Relaxed crystal structures

Y5Bi4Se (I4/m), relaxed in r2SCAN+rVV10:
{"group": "I4/m", "cell": {"a": 9.78, "c": 6.205}, "sites": [["Y", "2a", 0, 0, 0], ["Y", "8h", 0.209, 0.4007, 0], ["Bi", "8h", 0.0962, 0.699, 0], ["Se", "2b", 0, 0, 0.5]]}

YZrBi (I4/mmm), relaxed in r2SCAN+rVV10:
{"group": "I4/mmm", "cell": {"a": 4.318, "c": 16.908}, "sites": [["Zr", "4c", 0, 0.5, 0], ["Y", "4e", 0, 0, 0.324], ["Bi", "4e", 0, 0, 0.1343]]}

CsY4Bi3Te2 (R-3m), relaxed in r2SCAN+rVV10:
{"group": "R-3m", "cell": {"a": 4.465, "c": 59.412}, "sites": [["Cs", "3a", 0, 0, 0], ["Bi", "3b", 0, 0, 0.5], ["Bi", "6c", 0, 0, 0.1056], ["Y", "6c", 0, 0, 0.1972], ["Y", "6c", 0, 0, 0.408], ["Te", "6c", 0, 0, 0.2872]]}

CsY12Bi9Te6 (P-31m), relaxed in r2SCAN+rVV10:
{"group": "P-31m", "cell": {"a": 7.651, "c": 20.322}, "sites": [["Cs", "1a", 0, 0, 0], ["Te", "6k", 0.3328, 0, 0.1446], ["Y", "2e", 0, 0, 0.2246], ["Y", "4h", "1/3", "2/3", 0.2227], ["Bi", "6k", 0.6659, 0, 0.3205], ["Y", "6k", 0.3331, 0, 0.4085], ["Bi", "1b", 0, 0, 0.5], ["Bi", "2d", "1/3", "2/3", 0.5]]}

CsY5Ni4Bi4Te2 (P-3m1), relaxed in r2SCAN+rVV10:
{"group": "P-3m1", "cell": {"a": 4.537, "c": 23.645}, "sites": [["Cs", "1a", 0, 0, 0], ["Te", "2d", "1/3", "2/3", 0.114], ["Y", "2d", "1/3", "2/3", 0.8179], ["Ni", "2d", "1/3", "2/3", 0.2271], ["Bi", "2c", 0, 0, 0.2637], ["Y", "2d", "1/3", "2/3", 0.3424], ["Ni", "2c", 0, 0, 0.3818], ["Bi", "2d", "1/3", "2/3", 0.5788], ["Y", "1b", 0, 0, 0.5]]}

CsY6Ni4Bi5Te2 (R-3m), relaxed in r2SCAN+rVV10:
{"group": "R-3m", "cell": {"a": 4.535, "c": 81.728}, "sites": [["Cs", "3a", 0, 0, 0], ["Bi", "6c", 0, 0, 0.0764], ["Y", "6c", 0, 0, 0.1454], ["Bi", "6c", 0, 0, 0.2113], ["Ni", "6c", 0, 0, 0.2462], ["Y", "6c", 0, 0, 0.2802], ["Te", "6c", 0, 0, 0.3666], ["Y", "6c", 0, 0, 0.4325], ["Ni", "6c", 0, 0, 0.4654], ["Bi", "3b", 0, 0, 0.5]]}

CsY5Ni4Bi4Te2 (P3m1), relaxed in r2SCAN+rVV10:
{"group": "P3m1", "cell": {"a": 4.541, "c": 23.589}, "sites": [["Cs", "1a", 0, 0, 0], ["Te", "1b", "1/3", "2/3", 0.1144], ["Y", "1c", "2/3", "1/3", 0.1825], ["Ni", "1b", "1/3", "2/3", 0.2275], ["Bi", "1a", 0, 0, 0.2642], ["Y", "1b", "1/3", "2/3", 0.3432], ["Ni", "1a", 0, 0, 0.3824], ["Bi", "1c", "2/3", "1/3", 0.4217], ["Y", "1a", 0, 0, 0.5001], ["Ni", "1c", "2/3", "1/3", 0.5396], ["Bi", "1b", "1/3", "2/3", 0.5789], ["Y", "1c", "2/3", "1/3", 0.6571], ["Ni", "1b", "1/3", "2/3", 0.6983], ["Bi", "1a", 0, 0, 0.7359], ["Y", "1b", "1/3", "2/3", 0.8163], ["Te", "1c", "2/3", "1/3", 0.8849]]}

CsY10Ni8Bi8Te4 (Pm), relaxed in r2SCAN+rVV10:
{"group": "Pm", "cell": {"a": 7.83, "b": 4.529, "c": 23.733, "beta": 89.91}, "sites": [["Cs", "1a", 0.0007, 0, -0.0008], ["Te", "1a", 0.337, 0, 0.1155], ["Te", "1b", 0.8329, 0.5, 0.1159], ["Y", "1a", 0.667, 0, 0.1805], ["Y", "1b", 0.1693, 0.5, 0.1799], ["Ni", "1a", 0.3344, 0, 0.228], ["Ni", "1b", 0.8346, 0.5, 0.2281], ["Bi", "1a", 0.0012, 0, 0.2646], ["Bi", "1b", 0.5007, 0.5, 0.2648], ["Y", "1a", 0.3339, 0, 0.3433], ["Y", "1b", 0.8341, 0.5, 0.3432], ["Ni", "1a", 0.0004, 0, 0.3826], ["Ni", "1b", 0.5004, 0.5, 0.3826], ["Bi", "1a", 0.667, 0, 0.4219], ["Bi", "1b", 0.167, 0.5, 0.4219], ["Y", "1a", 0.0001, 0, 0.5002], ["Y", "1b", 0.5, 0.5, 0.5002], ["Ni", "1a", 0.6665, 0, 0.5395], ["Ni", "1b", 0.1664, 0.5, 0.5395], ["Bi", "1a", 0.333, 0, 0.5787], ["Bi", "1b", 0.833, 0.5, 0.5786], ["Y", "1a", 0.6663, 0, 0.6573], ["Y", "1b", 0.1657, 0.5, 0.6573], ["Ni", "1a", 0.3325, 0, 0.6976], ["Ni", "1b", 0.8325, 0.5, 0.6976], ["Bi", "1a", -0.001, 0, 0.7347], ["Bi", "1b", 0.4989, 0.5, 0.7343], ["Y", "1a", 0.3341, 0, 0.8181], ["Y", "1b", 0.8295, 0.5, 0.8185], ["Te", "1a", 0.6641, 0, 0.8831], ["Te", "1b", 0.166, 0.5, 0.8821]]}

CsY8Zr2Co2Ni6Bi8Te4 (Pm), relaxed in r2SCAN+rVV10:
{"group": "Pm", "cell": {"a": 7.748, "b": 4.481, "c": 23.676, "beta": 89.9}, "sites": [["Cs", "1a", 0.0007, 0, -0.0001], ["Te", "1a", 0.3373, 0, 0.1174], ["Te", "1b", 0.8329, 0.5, 0.1179], ["Y", "1a", 0.6671, 0, 0.1832], ["Y", "1b", 0.1693, 0.5, 0.1824], ["Ni", "1a", 0.3345, 0, 0.2312], ["Ni", "1b", 0.8347, 0.5, 0.2313], ["Bi", "1a", 0.0013, 0, 0.2681], ["Bi", "1b", 0.5007, 0.5, 0.2683], ["Y", "1a", 0.3339, 0, 0.3468], ["Y", "1b", 0.8342, 0.5, 0.3467], ["Ni", "1a", 0.0004, 0, 0.3893], ["Ni", "1b", 0.5005, 0.5, 0.3893], ["Bi", "1a", 0.667, 0, 0.4257], ["Bi", "1b", 0.1669, 0.5, 0.4257], ["Zr", "1a", 0, 0, 0.5014], ["Zr", "1b", 0.4999, 0.5, 0.5014], ["Co", "1a", 0.6666, 0, 0.5355], ["Co", "1b", 0.1666, 0.5, 0.5355], ["Bi", "1a", 0.333, 0, 0.5746], ["Bi", "1b", 0.833, 0.5, 0.5745], ["Y", "1a", 0.6662, 0, 0.6543], ["Y", "1b", 0.1657, 0.5, 0.6543], ["Ni", "1a", 0.3323, 0, 0.6952], ["Ni", "1b", 0.8324, 0.5, 0.6952], ["Bi", "1a", 0.9988, 0, 0.7327], ["Bi", "1b", 0.4989, 0.5, 0.7324], ["Y", "1a", 0.3339, 0, 0.8169], ["Y", "1b", 0.8295, 0.5, 0.8174], ["Te", "1a", 0.6635, 0, 0.8833], ["Te", "1b", 0.1662, 0.5, 0.8823]]}

CsY16Ni14Bi14Te4 (Pm), relaxed in r2SCAN+rVV10:
{"group": "Pm", "cell": {"a": 7.841, "b": 4.533, "c": 34.859, "beta": 89.93}, "sites": [["Cs", "1a", 0.0006, 0, 0.9991], ["Te", "1a", 0.337, 0, 0.0785], ["Te", "1b", 0.8331, 0.5, 0.0788], ["Y", "1a", 0.6671, 0, 0.1227], ["Y", "1b", 0.1695, 0.5, 0.1223], ["Ni", "1a", 0.3347, 0, 0.1551], ["Ni", "1b", 0.8348, 0.5, 0.1551], ["Bi", "1a", 0.0014, 0, 0.18], ["Bi", "1b", 0.501, 0.5, 0.1801], ["Y", "1a", 0.3343, 0, 0.2335], ["Y", "1b", 0.8345, 0.5, 0.2334], ["Ni", "1a", 0.0009, 0, 0.2602], ["Ni", "1b", 0.5009, 0.5, 0.2602], ["Bi", "1a", 0.6675, 0, 0.287], ["Bi", "1b", 0.1674, 0.5, 0.287], ["Y", "1a", 0.0006, 0, 0.3401], ["Y", "1b", 0.5006, 0.5, 0.3401], ["Ni", "1a", 0.6671, 0, 0.3669], ["Ni", "1b", 0.1671, 0.5, 0.3669], ["Bi", "1a", 0.3337, 0, 0.3936], ["Bi", "1b", 0.8337, 0.5, 0.3936], ["Y", "1a", 0.6669, 0, 0.4468], ["Y", "1b", 0.1669, 0.5, 0.4468], ["Ni", "1a", 0.3334, 0, 0.4735], ["Ni", "1b", 0.8334, 0.5, 0.4735], ["Bi", "1a", -0.0001, 0, 0.5002], ["Bi", "1b", 0.4999, 0.5, 0.5002], ["Y", "1a", 0.3331, 0, 0.5535], ["Y", "1b", 0.8331, 0.5, 0.5535], ["Ni", "1a", -0.0004, 0, 0.5801], ["Ni", "1b", 0.4996, 0.5, 0.5801], ["Bi", "1a", 0.6661, 0, 0.6068], ["Bi", "1b", 0.1661, 0.5, 0.6067], ["Y", "1a", -0.0006, 0, 0.6602], ["Y", "1b", 0.4993, 0.5, 0.6602], ["Ni", "1a", 0.6658, 0, 0.6866], ["Ni", "1b", 0.1658, 0.5, 0.6866], ["Bi", "1a", 0.3324, 0, 0.7134], ["Bi", "1b", 0.8323, 0.5, 0.7134], ["Y", "1a", 0.6659, 0, 0.7669], ["Y", "1b", 0.1652, 0.5, 0.7669], ["Ni", "1a", 0.3321, 0, 0.7941], ["Ni", "1b", 0.832, 0.5, 0.7941], ["Bi", "1a", 0.9987, 0, 0.8195], ["Bi", "1b", 0.4985, 0.5, 0.8192], ["Y", "1a", 0.3341, 0, 0.8761], ["Y", "1b", 0.8294, 0.5, 0.8764], ["Te", "1a", 0.6639, 0, 0.9204], ["Te", "1b", 0.1659, 0.5, 0.9197]]}
